Relaxed structures from a DFT study of these cases:
- (cyclopentadienyl)tris(dimethylamido)hafnium adsorbed on a full inhibitor layer of methanesulfonic acid (bound by MeSO3H + OH* → CH3SO3* + H2O; 3.4 per nm²) on amorphous SiO2 with 4.1 OH per nm²
- the reaction [CH3O3S]* + HfCp(NMe2)3 → NMe2* + [CH3O3S]Hf(C5H5)(NMe2)2 (HfCp(NMe2)3 = (cyclopentadienyl)tris(dimethylamido)hafnium) at a full inhibitor layer of methanesulfonic acid (bound by MeSO3H + OH* → CH3SO3* + H2O; 3.4 per nm²) on amorphous SiO2 with 4.1 OH per nm²
- the reaction O-H* + HfCp(NMe2)3 → O-Hf(C5H5)(NMe2)2* + HNMe2 (HfCp(NMe2)3 = (cyclopentadienyl)tris(dimethylamido)hafnium) at a full inhibitor layer of methanesulfonic acid (bound by MeSO3H + OH* → CH3SO3* + H2O; 3.4 per nm²) on amorphous SiO2 with 4.1 OH per nm²
- (cyclopentadienyl)tris(dimethylamido)hafnium adsorbed on a full inhibitor layer of methanesulfonic acid (bound by MeSO3H + OH* → CH3SO3* + H2O; 3.4 per nm²), less one molecule per cell, on amorphous SiO2 with 4.1 OH per nm²
- the reaction O-H* + HfCp(NMe2)3 → O-Hf(C5H5)(NMe2)2* + HNMe2 (HfCp(NMe2)3 = (cyclopentadienyl)tris(dimethylamido)hafnium) at a full inhibitor layer of methanesulfonic acid (bound by MeSO3H + OH* → CH3SO3* + H2O; 3.4 per nm²), less one molecule per cell, on amorphous SiO2 with 4.1 OH per nm²
- the reaction [CH3O3S]* + HfCp(NMe2)3 → NMe2* + [CH3O3S]Hf(C5H5)(NMe2)2 (HfCp(NMe2)3 = (cyclopentadienyl)tris(dimethylamido)hafnium) at a full inhibitor layer of methanesulfonic acid (bound by MeSO3H + OH* → CH3SO3* + H2O; 3.4 per nm²), less one molecule per cell, on amorphous SiO2 with 4.1 OH per nm²

They can include metastable forms and reference structures, such as a clean host or a free molecule. Learned potentials proposed many of the starting structures, and made any amorphous part.

A slab (C16H45HfN3O70S5Si29), relaxed in r2SCAN+rVV10 with the first 34 atoms held:
169
Lattice="12.0481 0 0 -0.1842 12.0409 0 0 0 30" pbc="T T F"
H 6.495 8.504 6
H 1.397 2.37 6.221
H 5.891 4.253 6.189
H 11.44 11.547 6.236
O 0.269 11.591 6.618
O 0.771 2.226 6.933
O 8.161 3.645 7.092
H 10.633 4.226 7.212
Si 6.606 3.958 7.436
Si 6.571 8.685 7.449
Si 0.771 0.764 7.654
O 7.192 10.182 7.744
H 2.94 4.14 7.884
Si 9.444 3.98 8.027
O 5.941 2.668 8.148
O 7.549 7.546 8.092
O 5.076 8.57 8.086
O 2.237 0.405 8.21
O 6.488 5.182 8.481
O 9.145 0.083 8.704
O 11.695 0.874 8.784
O 9.067 5.368 8.81
O 3.884 10.753 8.875
O 9.703 2.679 8.951
Si 7.654 6.183 8.968
Si 7.948 10.878 9.001
Si 3.326 0.06 9.346
Si 10.2 1.178 9.301
Si 4.285 9.267 9.312
O 8.806 9.659 9.647
O 2.968 8.441 9.835
O 6.863 11.426 10.101
O 5.329 9.28 10.562
O 2.308 11.819 10.685
Si 3.008 4.297 9.331
O 3.017 5.893 9.466
O 4.473 1.162 9.657
Si 5.355 2.515 9.656
O 4.375 3.743 9.991
O 1.796 3.604 10.155
O 7.328 6.436 10.525
Si 2.859 7.024 10.575
O 6.545 2.635 10.759
O 10.327 1.103 10.906
Si 9.193 9.475 11.222
O 1.411 6.795 11.279
O 10.665 10.023 11.513
O 11.731 3.276 11.558
O 4.136 7.031 11.589
Si 1.301 3.306 11.673
O 9.025 7.955 11.737
Si 7.102 11.483 11.711
O 9.034 3.174 11.795
Si 10.453 2.365 11.928
Si 4.981 8.4 11.925
Si 7.587 2.453 11.977
Si 7.68 7.075 11.958
Si 2.001 0.286 12.138
O 7.912 0.875 12.072
O 8.168 10.357 12.095
O 1.974 1.924 12.213
O 0.304 11.831 12.301
O 6.43 7.965 12.48
O 1.702 4.576 12.644
Si 1.167 6.115 12.732
O 5.865 11.289 12.744
Si 11.412 10.642 12.805
O 3.999 9.242 12.885
O 7.948 5.921 13.056
O 2.768 11.577 13.209
O 11.692 6.121 13.317
O 0.244 9.392 13.342
O 10.749 1.825 13.413
O 6.986 2.843 13.439
O 1.912 7.17 13.736
H 5.248 5.243 13.816
O 10.356 11.282 13.89
Si 3.354 10.269 13.961
Si 1.132 8.488 14.345
Si 5.889 11.36 14.381
Si 10.214 0.735 14.469
Si 8.473 5.685 14.559
O 9.044 4.181 14.711
O 8.697 1.169 14.777
Si 7.3 1.966 14.781
C 4.851 5.269 14.83
H 3.826 5.64 14.817
Si 11.266 6.519 14.845
O 6.153 0.836 14.882
O 9.682 6.705 14.921
O 2.282 9.469 14.893
O 7.16 10.465 14.895
O 4.524 10.751 14.956
O 1.139 0.218 15.145
O 5.639 7.727 15.165
H 4.904 4.299 15.319
O 0.033 7.831 15.356
H 9.451 3.971 15.574
O 7.253 5.912 15.639
O 11.772 5.236 15.776
S 5.765 6.439 15.778
O 10.989 0.944 15.912
O 7.105 2.914 16.11
O 8.368 8.771 16.123
H 11.285 10.246 16.209
S 0.347 0.36 16.336
S 7.827 10.079 16.294
O 8.71 11.147 16.658
H 5.738 9.321 17.02
C 11.816 10.818 16.968
O 10.318 3.897 17.182
O 5.446 6.302 17.166
H 0.72 10.359 17.236
O 4.954 2.908 17.283
S 11.313 4.94 17.268
O 0.827 1.198 17.392
H 1.028 3.395 17.402
C 6.461 10.039 17.398
S 6.329 2.567 17.473
H 3.204 9.661 17.492
H 6.053 11.045 17.488
H 1.269 8.18 17.669
O 6.679 1.237 17.876
C 0.753 4.303 17.936
H 1.514 5.077 17.864
O 10.957 6.171 17.9
H 11.207 10.936 17.862
H 6.873 4.735 18.165
H 6.87 9.713 18.355
H 8.185 3.544 18.505
C 7.114 3.735 18.521
C 3.298 9.578 18.586
C 1.384 8.197 18.764
H 3.938 8.702 18.778
H 3.82 10.463 18.946
H 0.544 4.072 18.981
H 1.99 7.319 19.039
H 3.081 0.499 19.131
H 9.85 9.281 19.095
H 9.63 11.778 19.118
H 0.389 8.056 19.187
N 2.008 9.427 19.226
H 6.699 3.571 19.514
H 0.732 1.482 19.841
C 2.647 0.418 20.116
C 10.225 9.417 20.122
C 10.131 11.778 20.099
H 10.857 0.677 20.193
N 11.012 10.636 20.264
H 10.806 8.533 20.387
C 1.399 0.949 20.499
Hf 0.98 10.45 20.681
H 9.349 9.442 20.789
H 9.33 11.77 20.855
C 3.016 11.794 21.238
H 3.957 11.263 21.267
H 2.544 7.859 21.431
C 1.173 0.618 21.858
N 0.874 8.954 22.066
C 1.852 7.909 22.274
C 2.109 11.925 22.319
H 0.297 0.869 22.438
H 1.368 6.925 22.377
H 11.247 9.812 22.997
H 2.444 8.07 23.189
C -0.07 9.016 23.162
H 11.423 8.071 23.264
H 2.241 11.52 23.311
H 0.426 9.204 24.128

A slab (C16H45HfN3O70S5Si29), relaxed in r2SCAN+rVV10 with the first 34 atoms held:
169
Lattice="12.0481 0 0 -0.1842 12.0409 0 0 0 30" pbc="T T F"
H 6.495 8.504 6
H 1.397 2.37 6.221
H 5.891 4.253 6.189
H 11.44 11.547 6.236
O 0.269 11.591 6.618
O 0.771 2.226 6.933
O 8.161 3.645 7.092
H 10.633 4.226 7.212
Si 6.606 3.958 7.436
Si 6.571 8.685 7.449
Si 0.771 0.764 7.654
O 7.192 10.182 7.744
H 2.94 4.14 7.884
Si 9.444 3.98 8.027
O 5.941 2.668 8.148
O 7.549 7.546 8.092
O 5.076 8.57 8.086
O 2.237 0.405 8.21
O 6.488 5.182 8.481
O 9.145 0.083 8.704
O 11.695 0.874 8.784
O 9.067 5.368 8.81
O 3.884 10.753 8.875
O 9.703 2.679 8.951
Si 7.654 6.183 8.968
Si 7.948 10.878 9.001
Si 3.326 0.06 9.346
Si 10.2 1.178 9.301
Si 4.285 9.267 9.312
O 8.806 9.659 9.647
O 2.968 8.441 9.835
O 6.863 11.426 10.101
O 5.329 9.28 10.562
O 2.308 11.819 10.685
Si 3.012 4.302 9.331
O 3.009 5.895 9.484
O 4.469 1.165 9.66
Si 5.356 2.516 9.656
O 4.378 3.747 9.991
O 1.801 3.596 10.149
O 7.315 6.444 10.518
Si 2.85 7.031 10.592
O 6.546 2.634 10.758
O 10.333 1.105 10.904
Si 9.196 9.475 11.224
O 1.408 6.79 11.308
O 10.668 10.02 11.526
O 11.734 3.283 11.551
O 4.127 7.044 11.606
Si 1.303 3.311 11.664
O 9.019 7.953 11.733
Si 7.108 11.489 11.71
O 9.038 3.18 11.788
Si 10.455 2.369 11.921
Si 4.978 8.413 11.929
Si 7.593 2.456 11.974
Si 7.67 7.08 11.952
Si 1.998 0.28 12.136
O 7.925 0.879 12.067
O 8.168 10.358 12.093
O 1.967 1.923 12.216
O 0.301 11.843 12.334
O 6.427 7.977 12.481
O 1.714 4.565 12.65
O 5.87 11.309 12.744
Si 1.175 6.107 12.766
Si 11.414 10.635 12.827
O 3.999 9.282 12.865
O 7.916 5.91 13.036
O 0.28 9.395 13.325
O 2.739 11.604 13.254
O 10.758 1.827 13.401
O 6.993 2.844 13.435
O 11.715 6.069 13.385
H 5.228 5.318 13.799
O 1.915 7.167 13.762
O 10.343 11.288 13.884
Si 3.359 10.278 13.972
Si 1.14 8.499 14.362
Si 5.904 11.366 14.382
Si 10.223 0.737 14.468
Si 8.46 5.726 14.541
H 1.315 2.136 14.592
O 9.054 4.23 14.707
O 8.712 1.189 14.783
Si 7.309 1.974 14.78
C 4.84 5.328 14.817
H 3.814 5.694 14.821
O 9.651 6.785 14.821
O 6.166 0.843 14.891
Si 11.23 6.565 14.869
O 2.324 9.441 14.897
O 7.175 10.471 14.882
O 4.532 10.772 14.955
O 5.641 7.778 15.163
H 4.907 4.351 15.292
O 0.019 7.864 15.356
O 0.745 11.612 15.549
H 9.406 3.959 15.573
O 7.244 5.946 15.623
C 1.338 2.143 15.68
S 5.761 6.489 15.771
O 11.043 1.026 15.865
O 11.639 5.348 15.932
H 2.363 2.073 16.046
O 7.121 2.938 16.098
H 0.842 3.03 16.065
O 8.341 8.757 16.137
S 0.484 0.723 16.284
S 7.868 10.092 16.279
O 8.804 11.133 16.58
H 5.777 9.423 17.084
O 4.943 2.933 17.215
O 10.416 3.704 17.205
O 5.444 6.343 17.157
S 10.954 5.036 17.336
H 1.484 9.64 17.278
C 6.525 10.143 17.411
S 6.318 2.607 17.45
H 6.14 11.159 17.461
O 0.522 0.723 17.706
O 10.063 6.098 17.68
O 6.668 1.288 17.881
H 10.965 9.385 17.944
H 3.025 10.968 17.948
H 3.371 0.678 18.135
H 1.01 4.275 18.064
H 6.859 4.789 18.116
C 1.114 9.15 18.165
C 0.302 5.031 18.397
H 0.733 6.033 18.394
H 6.943 9.859 18.376
H 8.135 3.581 18.537
C 7.069 3.793 18.502
C 11.803 9.023 18.522
C 3.291 11.753 18.655
H 4.36 11.65 18.899
H 9.485 11.908 19.017
H 2.978 8.511 19.213
C 1.898 8.558 19.187
H -0.072 4.787 19.391
H 6.609 3.654 19.479
H 9.627 10.271 19.675
H 11.202 1.606 19.799
C 11.739 8.357 19.768
C 9.768 11.327 19.906
N 2.481 11.7 19.853
C 1.016 8.065 20.181
H 2.961 1.704 20.336
H 10.839 8.124 20.319
Hf 0.828 10.547 20.3
N 11.13 11.596 20.306
C 11.462 0.957 20.649
H 9.062 11.593 20.709
C 3.11 0.697 20.764
H 0.445 1.19 20.934
H 4.186 0.601 20.98
H 1.302 7.575 21.1
H 10.815 1.232 21.497
H 2.573 0.645 21.713
H 3.101 9.866 22.053
N 1.101 10.451 22.322
C 2.355 9.957 22.848
H 11.233 10.993 22.959
H 2.246 8.97 23.328
C 0.117 10.602 23.369
H 2.768 10.638 23.608
H -0.104 9.645 23.87
H 0.469 11.293 24.151

A slab (C16H45HfN3O70S5Si29), relaxed in r2SCAN+rVV10 with the first 34 atoms held:
169
Lattice="12.0481 0 0 -0.1842 12.0409 0 0 0 30" pbc="T T F"
H 6.495 8.504 6
H 1.397 2.37 6.221
H 5.891 4.253 6.189
H 11.44 11.547 6.236
O 0.269 11.591 6.618
O 0.771 2.226 6.933
O 8.161 3.645 7.092
H 10.633 4.226 7.212
Si 6.606 3.958 7.436
Si 6.571 8.685 7.449
Si 0.771 0.764 7.654
O 7.192 10.182 7.744
H 2.94 4.14 7.884
Si 9.444 3.98 8.027
O 5.941 2.668 8.148
O 7.549 7.546 8.092
O 5.076 8.57 8.086
O 2.237 0.405 8.21
O 6.488 5.182 8.481
O 9.145 0.083 8.704
O 11.695 0.874 8.784
O 9.067 5.368 8.81
O 3.884 10.753 8.875
O 9.703 2.679 8.951
Si 7.654 6.183 8.968
Si 7.948 10.878 9.001
Si 3.326 0.06 9.346
Si 10.2 1.178 9.301
Si 4.285 9.267 9.312
O 8.806 9.659 9.647
O 2.968 8.441 9.835
O 6.863 11.426 10.101
O 5.329 9.28 10.562
O 2.308 11.819 10.685
Si 3.008 4.296 9.331
O 3.014 5.891 9.469
O 4.472 1.162 9.657
Si 5.355 2.515 9.655
O 4.376 3.744 9.991
O 1.797 3.6 10.155
O 7.329 6.434 10.526
Si 2.858 7.024 10.577
O 6.544 2.633 10.759
O 10.328 1.103 10.906
Si 9.192 9.474 11.222
O 1.41 6.797 11.282
O 10.665 10.021 11.516
O 11.729 3.279 11.556
O 4.136 7.031 11.589
Si 1.3 3.306 11.672
O 9.026 7.954 11.736
Si 7.102 11.484 11.71
O 9.034 3.174 11.795
Si 10.452 2.365 11.927
Si 4.981 8.399 11.925
Si 7.587 2.451 11.977
Si 7.681 7.075 11.959
Si 2 0.283 12.138
O 7.916 0.874 12.072
O 8.166 10.356 12.095
O 1.968 1.921 12.215
O 0.306 11.822 12.307
O 6.431 7.965 12.479
O 1.701 4.575 12.643
Si 1.168 6.115 12.734
O 5.863 11.295 12.742
Si 11.411 10.636 12.811
O 4.001 9.242 12.885
O 7.952 5.925 13.06
O 2.769 11.577 13.208
O 11.693 6.122 13.322
O 10.753 1.823 13.41
O 6.985 2.839 13.439
O 0.235 9.382 13.353
O 1.913 7.167 13.74
H 5.256 5.228 13.822
O 10.354 11.28 13.892
Si 3.353 10.269 13.96
Si 1.132 8.482 14.353
Si 5.886 11.363 14.377
Si 10.218 0.734 14.467
Si 8.478 5.68 14.561
O 9.045 4.173 14.698
O 8.702 1.17 14.778
Si 7.304 1.966 14.782
C 4.857 5.257 14.835
H 3.831 5.625 14.819
O 6.158 0.835 14.887
Si 11.273 6.511 14.854
O 9.689 6.692 14.936
O 2.283 9.467 14.891
O 7.155 10.461 14.885
O 4.523 10.754 14.954
O 1.145 0.176 15.163
O 5.643 7.717 15.16
H 4.912 4.289 15.328
O 0.04 7.821 15.372
H 9.468 3.949 15.551
O 7.258 5.905 15.642
O 11.789 5.221 15.773
S 5.769 6.432 15.779
O 11 0.947 15.905
O 7.112 2.917 16.108
O 8.364 8.767 16.11
S 0.348 0.351 16.346
S 7.821 10.075 16.282
H 11.249 10.253 16.25
O 8.704 11.143 16.647
H 5.733 9.315 17.008
C 11.776 10.832 17.007
O 10.367 3.795 17.124
S 11.32 4.872 17.249
O 5.45 6.301 17.167
O 4.986 2.906 17.323
H 0.656 10.346 17.316
O 0.833 1.199 17.391
H 1.107 3.414 17.363
H 2.974 9.655 17.427
C 6.457 10.031 17.388
S 6.367 2.57 17.488
H 6.048 11.036 17.486
H 1.426 7.718 17.817
O 6.731 1.244 17.889
C 0.773 4.281 17.929
H 1.493 5.097 17.911
O 10.902 6.074 17.903
H 11.142 10.992 17.877
H 6.92 4.743 18.156
H 6.868 9.699 18.342
H 9.937 9.054 18.431
H 8.239 3.557 18.483
C 7.168 3.747 18.515
C 3.1 9.72 18.52
H 3.99 9.119 18.763
H 3.315 10.758 18.767
C 1.742 7.826 18.868
H 0.552 3.986 18.955
H 2.679 7.258 18.986
N 1.94 9.222 19.233
H 9.256 11.299 19.233
H 2.426 0.518 19.288
H 11.119 8.135 19.359
C 10.315 8.867 19.447
H 6.771 3.589 19.517
H 0.984 7.352 19.495
H 9.502 8.385 20.013
H 12.002 1.052 20.068
N 10.763 10.087 20.106
C 9.657 11.014 20.218
C 2.018 0.278 20.257
C 0.706 0.574 20.677
Hf 0.688 10.06 20.657
H 9.948 11.925 20.739
H 8.823 10.562 20.779
H 3.512 11.29 21.306
C 2.497 11.658 21.321
H 2.685 8.125 21.754
C 0.55 0.099 22.002
N 0.625 8.485 21.956
H 1.748 6.728 22.307
C 1.842 7.823 22.38
H 10.635 8.57 22.428
C 1.592 11.555 22.405
H 11.7 0.155 22.6
H 11.386 6.985 22.698
C 11.546 8.073 22.763
H 2.096 8.052 23.427
H 1.793 11.098 23.362
H 11.693 8.311 23.828

A slab (C16H45HfN3O70S5Si29), relaxed in r2SCAN+rVV10 with the first 34 atoms held:
169
Lattice="12.0481 0 0 -0.1842 12.0409 0 0 0 30" pbc="T T F"
H 6.495 8.504 6
H 1.397 2.37 6.221
H 5.891 4.253 6.189
H 11.44 11.547 6.236
O 0.269 11.591 6.618
O 0.771 2.226 6.933
O 8.161 3.645 7.092
H 10.633 4.226 7.212
Si 6.606 3.958 7.436
Si 6.571 8.685 7.449
Si 0.771 0.764 7.654
O 7.192 10.182 7.744
H 2.94 4.14 7.884
Si 9.444 3.98 8.027
O 5.941 2.668 8.148
O 7.549 7.546 8.092
O 5.076 8.57 8.086
O 2.237 0.405 8.21
O 6.488 5.182 8.481
O 9.145 0.083 8.704
O 11.695 0.874 8.784
O 9.067 5.368 8.81
O 3.884 10.753 8.875
O 9.703 2.679 8.951
Si 7.654 6.183 8.968
Si 7.948 10.878 9.001
Si 3.326 0.06 9.346
Si 10.2 1.178 9.301
Si 4.285 9.267 9.312
O 8.806 9.659 9.647
O 2.968 8.441 9.835
O 6.863 11.426 10.101
O 5.329 9.28 10.562
O 2.308 11.819 10.685
Si 2.966 4.285 9.335
O 2.918 5.875 9.52
O 4.471 1.166 9.657
Si 5.343 2.527 9.663
O 4.348 3.75 9.983
O 1.754 3.549 10.126
O 7.355 6.409 10.541
Si 2.814 7.044 10.596
O 6.496 2.653 10.817
O 10.285 1.075 10.907
Si 9.2 9.464 11.217
O 1.354 6.919 11.306
O 10.68 10.015 11.468
O 11.702 3.225 11.59
O 4.112 7.036 11.584
Si 1.271 3.312 11.663
Si 7.102 11.464 11.699
O 9.01 3.162 11.761
O 9.016 7.954 11.758
Si 10.409 2.332 11.935
Si 4.966 8.404 11.923
Si 7.564 2.468 12.021
Si 7.697 7.029 11.993
Si 1.988 0.315 12.126
O 7.821 0.873 12.143
O 8.206 10.381 12.091
O 1.984 1.953 12.221
O 0.27 11.904 12.273
O 1.649 4.655 12.536
O 6.417 7.928 12.476
Si 1.073 6.167 12.716
Si 11.419 10.666 12.749
O 5.841 11.131 12.66
O 3.913 9.275 12.791
H 5.32 5.728 13.097
O 7.988 5.879 13.106
O 0.33 9.445 13.217
O 2.725 11.602 13.22
O 11.581 6.206 13.29
O 10.589 1.786 13.432
O 7.117 2.902 13.533
O 1.819 7.147 13.793
O 10.325 11.246 13.835
Si 3.307 10.261 13.923
H 3.898 5.277 14.068
C 4.982 5.373 14.062
H 5.428 4.421 14.323
Si 1.102 8.539 14.307
Si 5.835 11.303 14.273
Si 10.142 0.658 14.479
O 6.071 0.812 14.606
O 0.283 3.626 14.63
Si 8.317 5.854 14.727
Si 7.234 1.899 14.819
Si 11.103 6.732 14.765
O 9.531 6.977 14.85
O 8.642 1.095 14.933
O 5.003 7.867 14.866
O 2.274 9.461 14.89
O 7.128 10.466 14.885
O 4.494 10.725 14.912
O 0.841 11.875 15.153
S 5.366 6.551 15.306
O -0.105 8.025 15.277
O 6.946 6.517 15.4
O 8.766 4.554 15.512
O 4.44 3.081 15.815
O 10.967 0.79 15.912
S 0.038 4.129 15.935
O 11.563 5.605 15.916
O 6.816 2.614 16.244
S 0.34 0.263 16.335
H 2.169 4.99 16.281
O 9.006 10.515 16.403
S 7.575 10.551 16.406
O 4.853 6.115 16.565
H 7.366 8.249 16.647
O 11.069 3.44 16.718
H 11.313 10.165 16.733
H 4.771 0.522 16.832
H 1.992 3.288 16.793
C 1.541 4.277 16.816
S 5.353 2.812 16.888
H 5.834 9.122 16.971
O 6.916 11.68 17.001
C 6.913 9.114 17.117
O 0.945 1.267 17.155
H 9.546 8.301 17.235
C 11.809 10.918 17.339
C 4.889 1.275 17.604
H 9.513 1.776 17.617
Hf 9.368 4.498 17.669
H 0.708 10.552 17.734
H 1.339 4.597 17.836
O 5.532 3.749 17.945
N 8.86 6.412 17.929
H 3.93 1.497 18.075
C 9.606 7.641 18.104
H 11.16 11.256 18.144
H 6.777 6.886 18.16
H 7.194 9.187 18.171
H 5.626 0.982 18.345
H 10.667 7.428 18.275
H 8.062 1.139 18.37
C 8.91 1.811 18.531
H 7.202 5.269 18.54
H 11.729 5.571 18.603
C 7.583 6.303 18.613
N 8.453 3.156 18.832
H 0.116 2.892 18.991
H 9.236 8.208 18.964
H 8.641 11.191 19.024
C 11.124 4.894 19.208
H 9.534 1.421 19.35
C 11.594 3.576 19.604
H 7.659 6.555 19.68
H 6.397 11.257 19.71
N 8.372 10.574 19.782
H 6.79 2.504 19.945
C 7.667 3.158 20.04
H 10.366 10.056 20.176
H 7.317 4.157 20.29
C 10.425 5.415 20.366
H 10.008 6.408 20.449
C 7.199 11.135 20.439
C 9.493 10.444 20.703
H 7.572 0.068 20.918
H 8.277 2.798 20.881
C 11.132 3.313 20.874
H 6.854 10.443 21.21
H 9.769 11.392 21.191
C 10.414 4.45 21.347
H 11.267 2.386 21.417
H 9.236 9.728 21.486
H 9.924 4.529 22.309

A slab (C14H38HfN2O70S5Si29), relaxed in r2SCAN+rVV10 with the first 34 atoms held:
159
Lattice="12.0481 0 0 -0.1842 12.0409 0 0 0 30" pbc="T T F"
H 6.495 8.504 6
H 1.397 2.37 6.221
H 5.891 4.253 6.189
H 11.44 11.547 6.235
O 0.269 11.591 6.618
O 0.771 2.226 6.933
O 8.161 3.645 7.092
H 10.633 4.226 7.212
Si 6.606 3.958 7.436
Si 6.571 8.685 7.449
Si 0.771 0.764 7.654
O 7.192 10.182 7.744
H 2.94 4.14 7.884
Si 9.444 3.98 8.027
O 5.941 2.668 8.148
O 7.549 7.546 8.092
O 5.076 8.57 8.086
O 2.237 0.405 8.21
O 6.488 5.182 8.481
O 9.145 0.083 8.704
O 11.695 0.874 8.784
O 9.067 5.368 8.81
O 3.884 10.753 8.875
O 9.703 2.679 8.951
Si 7.654 6.183 8.968
Si 7.948 10.878 9.001
Si 3.326 0.06 9.346
Si 10.2 1.178 9.301
Si 4.285 9.267 9.312
O 8.806 9.659 9.647
O 2.968 8.441 9.835
O 6.863 11.426 10.101
O 5.329 9.28 10.562
O 2.308 11.819 10.685
Si 2.977 4.309 9.336
O 3.001 5.902 9.486
O 4.477 1.161 9.657
Si 5.346 2.524 9.667
O 4.341 3.737 9.988
O 1.744 3.662 10.172
O 7.359 6.407 10.548
Si 2.838 7.04 10.59
O 6.484 2.662 10.837
O 10.26 1.054 10.899
Si 9.226 9.471 11.208
O 1.376 6.856 11.273
O 10.709 10.021 11.439
O 11.678 3.204 11.565
O 4.114 7.048 11.605
Si 1.238 3.343 11.684
O 9.02 7.965 11.749
Si 7.116 11.444 11.698
O 8.999 3.147 11.773
Si 10.395 2.307 11.925
Si 4.953 8.426 11.932
Si 7.554 2.456 12.039
Si 7.694 7.053 11.993
Si 1.999 0.35 12.12
O 7.79 0.862 12.145
O 8.261 10.407 12.09
O 1.992 1.991 12.199
O 0.275 11.954 12.257
O 6.415 7.955 12.478
O 1.522 4.647 12.655
Si 1.02 6.201 12.71
O 3.869 9.328 12.733
Si 11.464 10.678 12.708
O 5.893 11.039 12.678
H 5.385 5.648 12.981
O 7.985 5.928 13.146
O 0.453 9.491 13.086
O 11.506 6.358 13.195
O 2.747 11.667 13.229
O 10.592 1.708 13.389
O 7.145 2.861 13.575
O 1.784 7.17 13.781
H 4.005 5.067 13.943
Si 3.305 10.298 13.901
O 10.401 11.194 13.857
C 5.071 5.292 13.954
H 5.618 4.41 14.267
Si 1.117 8.596 14.254
Si 5.894 11.199 14.291
Si 10.183 0.614 14.474
O 6.119 0.712 14.609
Si 11.048 6.898 14.677
O 4.718 7.783 14.708
Si 7.26 1.812 14.829
O 11.661 3.543 14.809
Si 8.248 6.102 14.77
O 9.481 7.197 14.792
O 8.671 1.022 14.904
O 2.266 9.516 14.876
O 7.148 10.342 14.944
O 4.519 10.667 14.9
O 1.092 0.023 15.195
S 5.258 6.54 15.174
O 11.889 8.194 15.172
O 6.824 6.783 15.298
H 2.085 4.578 15.44
O 4.455 2.962 15.743
O 8.67 4.982 15.819
O 11.566 5.786 15.775
O 10.943 0.778 15.934
S 11.907 4.287 15.999
O 6.823 2.525 16.251
S 0.342 0.324 16.382
C 1.565 4.294 16.353
O 4.774 6.03 16.415
O 8.98 9.992 16.486
S 7.604 10.372 16.479
H 4.759 0.322 16.603
H 1.813 3.269 16.625
H 11.386 10.174 16.613
H 5.63 9.12 16.743
S 5.315 2.619 16.838
O 7.219 11.64 17.028
O 11.137 3.949 17.188
H 1.751 4.983 17.172
H 7.113 8.18 17.152
C 6.606 9.137 17.227
O 0.837 1.32 17.281
C 11.869 10.891 17.274
C 4.869 1.02 17.424
H 9.377 2.146 17.39
H 0.782 10.516 17.624
H 0.899 7.554 17.691
H 6.684 5.233 17.798
H 3.904 1.199 17.901
Hf 9.301 5.106 17.875
O 5.41 3.458 17.984
H 5.606 0.688 18.148
H 11.22 11.137 18.111
H 6.036 6.765 18.335
H 6.511 9.439 18.268
C 9.039 2.145 18.426
C 0.395 6.914 18.403
H 10.384 7.709 18.353
H 8.153 1.504 18.48
C 6.739 5.969 18.602
C 11.068 6.934 18.679
N 8.092 6.47 18.782
N 8.734 3.486 18.89
H 9.834 1.688 19.034
H 2.054 5.663 19.193
C 0.999 5.907 19.181
H 6.356 5.475 19.504
C 10.815 5.889 19.643
H 7.356 8.192 19.745
C 0.008 5.269 19.923
C 8.127 7.422 19.868
H 9.094 7.912 19.951
H 7.189 2.936 20.217
C 8.157 3.456 20.217
H 9.971 5.831 20.317
H 0.151 4.446 20.61
H 7.998 4.464 20.6
H 7.913 6.931 20.831
H 8.823 2.931 20.917
